Relaxed structures from a DFT study of Sc on Ru's site at the top of the slip by 1/3[1-100] on (0001) in Ru (P63/mmc)

They can include metastable forms and reference structures, such as a clean host or a free molecule. Learned potentials proposed many of the starting structures, and made any amorphous part.

A guest at one site (Ru119Sc), relaxed in r2SCAN with the slip held:
120
Lattice="8.1128 -4.6839 0 0 9.3679 0 0 0.8743 21.4274" pbc="T T T"
Ru 5.41 -1.563 0.982
Ru 1.352 0.779 0.992
Ru 4.057 0.779 0.992
Ru 6.763 0.781 0.986
Ru 0.001 3.122 0.997
Ru 2.704 3.124 0.982
Ru 5.408 3.122 0.997
Ru 8.111 3.121 0.982
Ru 1.35 5.467 0.986
Ru 4.058 5.467 0.986
Ru 6.759 5.465 0.986
Ru 2.704 7.809 0.995
Ru 8.11 -3.119 3.117
Ru 4.053 -0.785 3.123
Ru 6.766 -0.785 3.138
Ru 2.704 1.563 3.148
Ru 5.411 1.565 3.117
Ru 8.111 1.563 3.129
Ru 1.343 3.903 3.117
Ru 4.065 3.903 3.117
Ru 6.755 3.899 3.138
Ru 2.704 6.25 3.131
Ru 5.41 6.247 3.129
Ru 1.355 8.583 3.123
Ru 5.412 -1.561 5.24
Ru 1.347 0.773 5.232
Ru 4.062 0.773 5.232
Ru 6.759 0.774 5.24
Ru 2.704 3.148 5.207
Ru 8.109 3.123 5.24
Ru 1.349 5.467 5.237
Ru 4.059 5.467 5.237
Ru 6.762 5.458 5.24
Ru 0.021 3.114 5.272
Ru 5.387 3.114 5.272
Ru 2.704 7.821 5.257
Ru 8.107 1.566 7.336
Ru 2.704 6.239 7.327
Ru 5.414 6.25 7.336
Ru 8.036 -3.133 7.352
Ru 4.079 -0.836 7.382
Ru 6.762 -0.787 7.356
Ru 5.485 1.551 7.352
Ru 6.759 3.897 7.356
Ru 1.306 3.969 7.379
Ru 4.103 3.969 7.379
Ru 1.329 8.532 7.382
Sc 2.704 1.571 7.487
Ru 2.704 3.957 9.633
Ru 6.773 -3.022 9.677
Ru 2.704 -0.684 9.675
Ru 5.405 -0.678 9.674
Ru 8.104 -0.696 9.673
Ru 1.276 1.659 9.742
Ru 4.133 1.659 9.742
Ru 6.748 1.662 9.677
Ru 5.417 3.988 9.673
Ru 1.377 6.346 9.651
Ru 4.032 6.346 9.651
Ru 0.003 8.69 9.674
Ru 5.4 -2.249 11.772
Ru 8.106 -2.239 11.79
Ru 1.354 0.083 11.793
Ru 4.055 0.083 11.793
Ru 6.761 0.095 11.782
Ru 2.704 2.438 11.774
Ru 5.416 2.445 11.79
Ru 1.357 4.779 11.765
Ru 4.051 4.779 11.765
Ru 6.76 4.779 11.782
Ru 0.008 7.119 11.772
Ru 2.704 7.117 11.772
Ru 6.756 -3.028 13.893
Ru 2.704 -0.69 13.902
Ru 5.409 -0.689 13.892
Ru 1.354 1.655 13.901
Ru 4.054 1.655 13.901
Ru 6.766 1.656 13.893
Ru 0.003 4.001 13.894
Ru 2.704 3.997 13.885
Ru 5.405 4.001 13.894
Ru 1.352 6.337 13.891
Ru 4.057 6.337 13.891
Ru 0 8.679 13.892
Ru 5.409 -2.249 16.038
Ru 8.112 -2.246 16.031
Ru 1.351 0.092 16.038
Ru 4.057 0.092 16.038
Ru 6.761 0.093 16.038
Ru 2.704 2.438 16.038
Ru 5.41 2.438 16.031
Ru 1.351 4.777 16.038
Ru 4.057 4.777 16.038
Ru 6.761 4.777 16.038
Ru 0 7.119 16.038
Ru 2.704 7.12 16.035
Ru 6.762 -3.029 18.166
Ru 2.704 -0.686 18.167
Ru 5.408 -0.687 18.166
Ru 1.354 1.656 18.164
Ru 4.055 1.656 18.164
Ru 6.76 1.655 18.166
Ru 0.001 3.996 18.167
Ru 2.704 3.998 18.157
Ru 5.407 3.996 18.167
Ru 1.351 6.338 18.166
Ru 4.057 6.338 18.166
Ru 0 8.681 18.166
Ru 5.409 -2.248 20.285
Ru 1.354 0.094 20.284
Ru 4.055 0.094 20.284
Ru 6.763 0.093 20.286
Ru 0.002 2.437 20.281
Ru 2.704 2.437 20.302
Ru 5.406 2.437 20.281
Ru 1.352 4.775 20.284
Ru 4.057 4.775 20.284
Ru 6.759 4.777 20.286
Ru 0 7.12 20.285
Ru 2.704 7.122 20.28

A guest at one site (Ru119Sc), relaxed in r2SCAN with the slip held:
120
Lattice="8.1128 -4.6839 0 0 9.3679 0 0 0.8743 21.4274" pbc="T T T"
Ru 5.405 -1.559 0.988
Ru 1.352 0.779 1.009
Ru 4.064 0.773 0.975
Ru 6.759 0.78 0.984
Ru 0.001 3.134 0.973
Ru 2.703 3.134 0.973
Ru 5.412 3.125 0.988
Ru 8.102 3.119 0.974
Ru 1.352 5.461 0.991
Ru 4.058 5.464 0.984
Ru 6.753 5.457 0.975
Ru 2.715 7.803 0.974
Ru 8.097 -3.116 3.084
Ru 4.046 -0.773 3.142
Ru 6.755 -0.779 3.126
Ru 2.72 1.568 3.084
Ru 5.407 1.563 3.129
Ru 8.111 1.559 3.124
Ru 1.352 3.89 3.135
Ru 4.062 3.905 3.126
Ru 6.772 3.911 3.142
Ru 2.706 6.243 3.124
Ru 5.41 6.247 3.129
Ru 1.352 8.57 3.088
Ru 8.096 -1.529 5.247
Ru 2.721 3.155 5.247
Ru 1.352 5.464 5.237
Ru 5.409 -1.561 5.252
Sc 1.352 0.786 5.346
Ru 4.078 0.774 5.265
Ru 6.757 0.782 5.253
Ru 5.408 3.123 5.252
Ru 8.098 3.093 5.253
Ru 4.06 5.466 5.253
Ru 6.739 5.458 5.265
Ru 2.719 7.777 5.253
Ru 1.352 3.899 7.324
Ru 0.021 6.225 7.348
Ru 2.683 6.225 7.348
Ru 4.03 -0.782 7.352
Ru 6.749 -0.763 7.352
Ru 5.398 1.574 7.366
Ru 4.068 3.921 7.352
Ru 6.787 3.902 7.352
Ru 5.419 6.258 7.366
Ru 8.042 -3.077 7.468
Ru 2.775 1.607 7.468
Ru 1.352 8.482 7.491
Ru 6.742 -3.029 9.696
Ru 2.739 -0.675 9.701
Ru 5.395 -0.688 9.666
Ru 1.352 1.611 9.658
Ru 4.075 1.655 9.696
Ru 6.771 1.653 9.669
Ru 0.016 3.997 9.655
Ru 2.688 3.997 9.655
Ru 5.422 3.996 9.666
Ru 8.078 4.009 9.701
Ru 4.046 6.337 9.669
Ru 1.352 6.366 9.665
Ru 5.4 -2.246 11.781
Ru 1.352 0.093 11.784
Ru 4.064 0.098 11.789
Ru 6.766 0.088 11.764
Ru 0.005 2.437 11.776
Ru 2.699 2.437 11.776
Ru 5.417 2.437 11.781
Ru 8.109 2.433 11.778
Ru 1.352 4.777 11.762
Ru 4.051 4.772 11.764
Ru 6.754 4.782 11.789
Ru 2.708 7.117 11.778
Ru 6.762 -3.027 13.892
Ru 2.706 -0.688 13.897
Ru 5.411 -0.685 13.891
Ru 1.352 1.653 13.894
Ru 4.055 1.657 13.892
Ru 6.762 1.651 13.892
Ru 0.002 4 13.889
Ru 2.702 4 13.889
Ru 5.406 3.999 13.891
Ru 8.111 3.996 13.897
Ru 1.352 6.336 13.889
Ru 4.056 6.335 13.892
Ru 5.408 -2.249 16.033
Ru 1.352 0.093 16.033
Ru 4.056 0.095 16.034
Ru 6.761 0.093 16.032
Ru 0.001 2.436 16.03
Ru 2.704 2.436 16.03
Ru 5.409 2.435 16.033
Ru 8.112 2.435 16.033
Ru 1.352 4.778 16.031
Ru 4.056 4.777 16.032
Ru 6.761 4.779 16.034
Ru 2.705 7.119 16.033
Ru 6.764 -3.03 18.16
Ru 2.705 -0.685 18.16
Ru 5.407 -0.686 18.161
Ru 1.352 1.655 18.171
Ru 4.053 1.654 18.16
Ru 6.76 1.655 18.164
Ru 0.002 3.997 18.158
Ru 2.702 3.997 18.158
Ru 5.41 3.998 18.161
Ru 8.112 3.998 18.16
Ru 1.352 6.337 18.16
Ru 4.057 6.339 18.164
Ru 5.408 -2.248 20.279
Ru 1.352 0.094 20.287
Ru 4.055 0.095 20.288
Ru 6.76 0.094 20.277
Ru 0.001 2.436 20.287
Ru 2.703 2.436 20.287
Ru 5.409 2.435 20.279
Ru 1.352 4.776 20.287
Ru 4.057 4.778 20.277
Ru 6.762 4.779 20.288
Ru -0.001 7.118 20.278
Ru 2.705 7.118 20.278

A guest at one site (Ru119Sc), relaxed in r2SCAN with the slip held:
120
Lattice="8.1128 -4.6839 0 0 9.3679 0 0 0.8743 21.4274" pbc="T T T"
Ru 1.328 0.767 0.935
Ru 4.081 0.767 0.935
Ru 2.704 3.152 0.937
Ru 5.412 -1.56 0.983
Ru 6.76 0.777 0.981
Ru 0.01 3.116 1
Ru 5.399 3.116 1
Ru 8.109 3.124 0.983
Ru 1.354 5.468 0.983
Ru 4.054 5.468 0.983
Ru 6.761 5.461 0.981
Ru 2.704 7.816 0.997
Ru 8.07 -3.117 3.141
Ru 4.073 -0.819 3.14
Ru 6.759 -0.781 3.142
Sc 2.704 1.563 3.122
Ru 5.451 1.567 3.141
Ru 1.325 3.938 3.138
Ru 4.084 3.938 3.138
Ru 6.762 3.903 3.142
Ru 0 6.244 3.143
Ru 2.704 6.243 3.139
Ru 5.409 6.244 3.143
Ru 1.336 8.549 3.14
Ru 5.413 -1.561 5.269
Ru 1.338 0.768 5.319
Ru 4.071 0.768 5.319
Ru 6.762 0.775 5.273
Ru 0.012 3.119 5.258
Ru 2.704 3.14 5.306
Ru 5.397 3.119 5.258
Ru 8.108 3.123 5.269
Ru 1.356 5.472 5.266
Ru 4.053 5.472 5.266
Ru 6.759 5.459 5.273
Ru 2.704 7.818 5.254
Ru 8.091 -3.115 7.384
Ru 4.057 -0.798 7.391
Ru 6.761 -0.789 7.363
Ru 2.704 1.573 7.355
Ru 5.43 1.569 7.384
Ru 8.11 1.559 7.368
Ru 1.347 3.916 7.386
Ru 4.062 3.916 7.386
Ru 6.761 3.895 7.363
Ru 2.704 6.25 7.359
Ru 5.411 6.243 7.368
Ru 1.351 8.57 7.391
Ru 6.754 -3.027 9.677
Ru 2.704 -0.691 9.678
Ru 5.412 -0.68 9.675
Ru 1.353 1.651 9.671
Ru 4.056 1.651 9.671
Ru 6.767 1.657 9.677
Ru 0 3.996 9.674
Ru 2.704 3.989 9.666
Ru 5.409 3.996 9.674
Ru 8.109 4.003 9.675
Ru 1.35 6.342 9.668
Ru 4.058 6.342 9.668
Ru 5.407 -2.248 11.775
Ru 1.353 0.093 11.776
Ru 4.056 0.093 11.776
Ru 6.763 0.094 11.777
Ru 0.002 2.436 11.772
Ru 2.704 2.435 11.771
Ru 5.407 2.436 11.772
Ru 1.353 4.777 11.772
Ru 4.056 4.777 11.772
Ru 6.759 4.778 11.777
Ru 0.001 7.12 11.775
Ru 2.704 7.119 11.774
Ru 6.761 -3.028 13.887
Ru 2.704 -0.687 13.89
Ru 5.408 -0.687 13.888
Ru 1.354 1.656 13.887
Ru 4.054 1.656 13.887
Ru 6.76 1.656 13.887
Ru 0.002 3.997 13.888
Ru 2.704 3.996 13.884
Ru 5.406 3.997 13.888
Ru 1.351 6.339 13.888
Ru 4.057 6.339 13.888
Ru 0 8.681 13.888
Ru 5.409 -2.248 16.03
Ru 1.353 0.094 16.027
Ru 4.056 0.094 16.027
Ru 6.762 0.093 16.028
Ru 0.002 2.437 16.026
Ru 2.704 2.436 16.042
Ru 5.407 2.437 16.026
Ru 1.352 4.777 16.026
Ru 4.057 4.777 16.026
Ru 6.76 4.777 16.028
Ru 0 7.12 16.03
Ru 2.704 7.121 16.027
Ru 6.759 -3.029 18.156
Ru 2.704 -0.686 18.161
Ru 5.41 -0.688 18.157
Ru 1.352 1.654 18.16
Ru 4.057 1.654 18.16
Ru 6.762 1.655 18.156
Ru 0.002 3.996 18.163
Ru 2.704 3.998 18.159
Ru 5.406 3.996 18.163
Ru 8.112 3.996 18.157
Ru 1.352 6.341 18.157
Ru 4.057 6.341 18.157
Ru 5.409 -2.248 20.279
Ru 8.104 -2.24 20.27
Ru 1.356 0.082 20.271
Ru 4.053 0.082 20.271
Ru 6.764 0.092 20.283
Ru 2.704 2.437 20.299
Ru 5.417 2.444 20.27
Ru 1.34 4.781 20.269
Ru 4.069 4.781 20.269
Ru 6.757 4.775 20.283
Ru 0 7.12 20.279
Ru 2.704 7.122 20.281

A guest at one site (Ru119Sc), relaxed in r2SCAN with the slip held:
120
Lattice="8.1128 -4.6839 0 0 9.3679 0 0 0.8743 21.4274" pbc="T T T"
Ru 5.41 -1.563 0.994
Ru 8.099 -1.52 0.994
Sc 1.352 0.781 0.996
Ru 4.101 0.773 0.994
Ru 6.762 0.781 0.995
Ru 5.407 3.121 0.994
Ru 8.086 3.088 0.994
Ru 2.718 3.164 0.994
Ru 1.352 5.467 0.995
Ru 4.055 5.465 0.995
Ru 6.716 5.457 0.994
Ru 2.731 7.772 0.994
Ru 4.043 -0.772 3.137
Ru 6.757 -0.782 3.15
Ru 1.352 3.892 3.138
Ru 4.06 3.902 3.15
Ru 6.774 3.912 3.137
Ru 8.091 -3.111 3.197
Ru 2.726 1.573 3.197
Ru 5.409 1.564 3.152
Ru 0 6.244 3.152
Ru 2.704 6.244 3.152
Ru 5.408 6.248 3.152
Ru 1.352 8.558 3.199
Ru 5.406 -1.559 5.262
Ru 1.352 0.78 5.263
Ru 4.062 0.772 5.279
Ru 6.761 0.778 5.268
Ru 0.002 3.136 5.275
Ru 2.702 3.136 5.275
Ru 5.411 3.125 5.262
Ru 8.1 3.118 5.281
Ru 1.352 5.465 5.259
Ru 4.056 5.462 5.268
Ru 6.756 5.456 5.279
Ru 2.717 7.802 5.281
Ru 8.11 -3.114 7.372
Ru 4.05 -0.778 7.369
Ru 6.758 -0.781 7.371
Ru 2.707 1.57 7.372
Ru 5.411 1.56 7.372
Ru 1.352 3.903 7.359
Ru 4.059 3.903 7.371
Ru 6.767 3.906 7.369
Ru 0 6.239 7.373
Ru 2.704 6.239 7.373
Ru 5.406 6.244 7.372
Ru 1.352 8.581 7.371
Ru 6.759 -3.03 9.668
Ru 2.705 -0.685 9.673
Ru 5.41 -0.687 9.667
Ru 1.352 1.645 9.668
Ru 4.058 1.654 9.668
Ru 6.761 1.657 9.672
Ru 0 3.998 9.666
Ru 2.704 3.998 9.666
Ru 5.407 3.997 9.667
Ru 1.352 6.342 9.67
Ru 4.056 6.341 9.672
Ru 0 8.683 9.673
Ru 5.41 -2.248 11.769
Ru 1.352 0.094 11.771
Ru 4.056 0.094 11.77
Ru 6.763 0.093 11.767
Ru 0.002 2.436 11.766
Ru 2.702 2.436 11.766
Ru 5.407 2.436 11.769
Ru 1.352 4.777 11.768
Ru 4.054 4.777 11.767
Ru 6.761 4.778 11.77
Ru 0 7.12 11.771
Ru 2.705 7.12 11.771
Ru 6.763 -3.03 13.881
Ru 2.706 -0.686 13.882
Ru 5.408 -0.686 13.882
Ru 1.352 1.656 13.898
Ru 4.054 1.654 13.881
Ru 6.76 1.655 13.884
Ru 0.003 3.997 13.88
Ru 2.701 3.997 13.88
Ru 5.41 3.998 13.882
Ru 8.112 3.998 13.882
Ru 1.352 6.337 13.882
Ru 4.057 6.339 13.884
Ru 5.407 -2.248 16.023
Ru 1.352 0.091 16.027
Ru 4.055 0.094 16.031
Ru 6.759 0.095 16.022
Ru -0.001 2.437 16.027
Ru 2.705 2.437 16.027
Ru 5.411 2.436 16.023
Ru 8.112 2.433 16.023
Ru 1.352 4.778 16.03
Ru 4.058 4.779 16.022
Ru 6.762 4.778 16.031
Ru 2.705 7.117 16.023
Ru 6.753 -3.039 18.144
Ru 2.717 -0.69 18.145
Ru 4.064 1.645 18.144
Ru 0.003 4.01 18.144
Ru 2.701 4.01 18.144
Ru 8.1 3.994 18.145
Ru 5.406 -0.686 18.161
Ru 1.352 1.655 18.172
Ru 6.761 1.655 18.158
Ru 5.411 3.998 18.161
Ru 1.352 6.337 18.161
Ru 4.057 6.339 18.158
Ru 8.09 -2.235 20.231
Ru 1.352 0.068 20.231
Ru 2.727 2.449 20.231
Ru 5.408 -2.245 20.277
Ru 4.045 0.101 20.296
Ru 6.757 0.092 20.276
Ru 5.409 2.439 20.277
Ru 1.352 4.766 20.292
Ru 4.06 4.776 20.276
Ru 6.772 4.784 20.296
Ru 0.003 7.117 20.276
Ru 2.701 7.117 20.276

A guest at one site (Ru119Sc), relaxed in r2SCAN with the slip held:
120
Lattice="8.1128 -4.6839 0 0 9.3679 0 0 0.8743 21.4274" pbc="T T T"
Ru 5.406 -1.559 0.999
Ru 1.352 0.78 0.984
Ru 4.066 0.772 1.016
Ru 6.76 0.78 1.004
Ru 0.002 3.136 1.014
Ru 2.702 3.136 1.014
Ru 5.411 3.125 0.999
Ru 8.1 3.117 1.016
Ru 1.352 5.462 0.999
Ru 4.057 5.464 1.004
Ru 6.751 5.456 1.016
Ru 2.717 7.801 1.016
Ru 4.054 -0.781 3.143
Ru 6.759 -0.778 3.15
Ru 0.001 1.563 3.143
Ru 2.704 1.563 3.143
Ru 8.111 1.559 3.149
Ru 1.352 3.902 3.143
Ru 4.058 3.906 3.15
Ru 6.763 3.903 3.143
Ru 2.706 6.243 3.149
Ru 1.352 8.586 3.145
Ru 5.411 1.561 3.151
Ru 5.406 6.245 3.151
Ru 5.408 -1.56 5.263
Ru 1.352 0.782 5.254
Ru 4.052 0.779 5.265
Ru 6.76 0.782 5.262
Ru 0 3.123 5.263
Ru 2.704 3.123 5.263
Ru 5.41 3.124 5.263
Ru 1.352 5.464 5.262
Ru 4.057 5.466 5.262
Ru 6.765 5.463 5.265
Ru 0.001 7.806 5.265
Ru 2.703 7.806 5.265
Ru 8.111 -3.12 7.368
Ru 4.056 -0.783 7.362
Ru 6.761 -0.779 7.362
Ru 2.707 1.564 7.368
Ru 5.405 1.56 7.363
Ru 1.352 3.904 7.359
Ru 4.056 3.905 7.362
Ru 6.761 3.901 7.362
Ru 0.002 6.242 7.362
Ru 2.703 6.242 7.362
Ru 5.412 6.244 7.363
Ru 1.352 8.591 7.368
Ru 6.76 -3.031 9.658
Ru 2.703 -0.685 9.658
Ru 5.408 -0.684 9.66
Ru 1.352 1.651 9.675
Ru 4.057 1.653 9.658
Ru 6.76 1.657 9.663
Ru 0.001 3.994 9.656
Ru 2.703 3.994 9.656
Ru 5.409 4 9.66
Ru 1.352 6.339 9.66
Ru 4.057 6.34 9.663
Ru 0.001 8.683 9.658
Ru 5.407 -2.247 11.76
Ru 1.352 0.092 11.767
Ru 4.056 0.095 11.765
Ru 6.76 0.094 11.758
Ru 0 2.435 11.765
Ru 2.704 2.435 11.765
Ru 5.41 2.437 11.76
Ru 1.352 4.779 11.763
Ru 4.057 4.778 11.758
Ru 6.761 4.779 11.765
Ru 0 7.118 11.761
Ru 2.704 7.118 11.761
Ru 6.752 -3.038 13.867
Ru 2.718 -0.689 13.868
Ru 5.406 -0.685 13.882
Ru 4.066 1.646 13.867
Ru 1.352 1.654 13.899
Ru 6.76 1.653 13.877
Ru 0.004 4.01 13.865
Ru 2.701 4.01 13.865
Ru 5.411 3.999 13.882
Ru 8.099 3.995 13.868
Ru 1.352 6.335 13.883
Ru 4.057 6.337 13.877
Ru 5.408 -2.245 16.022
Ru 8.088 -2.234 15.97
Ru 1.352 0.064 15.971
Ru 4.046 0.1 16.038
Ru 6.757 0.093 16.024
Ru 2.729 2.45 15.97
Ru 5.409 2.439 16.022
Ru 1.352 4.768 16.038
Ru 4.06 4.777 16.024
Ru 6.771 4.784 16.038
Ru 0.002 7.117 16.022
Ru 2.702 7.117 16.022
Ru 6.721 -3.035 18.165
Ru 2.729 -0.718 18.166
Ru 5.41 -0.689 18.167
Ru 8.1 -0.65 18.164
Ru 4.096 1.649 18.165
Sc 1.352 1.655 18.156
Ru 6.761 1.655 18.167
Ru 2.717 4.034 18.164
Ru 5.407 3.995 18.167
Ru 8.088 3.966 18.166
Ru 1.352 6.342 18.169
Ru 4.056 6.339 18.167
Ru 5.407 -2.245 20.3
Ru 8.091 -2.236 20.349
Ru 1.352 0.068 20.348
Ru 4.046 0.1 20.285
Ru 6.757 0.094 20.298
Ru 2.726 2.447 20.349
Ru 5.41 2.439 20.3
Ru 1.352 4.767 20.284
Ru 4.06 4.778 20.298
Ru 6.771 4.784 20.285
Ru 0.002 7.116 20.3
Ru 2.703 7.116 20.3
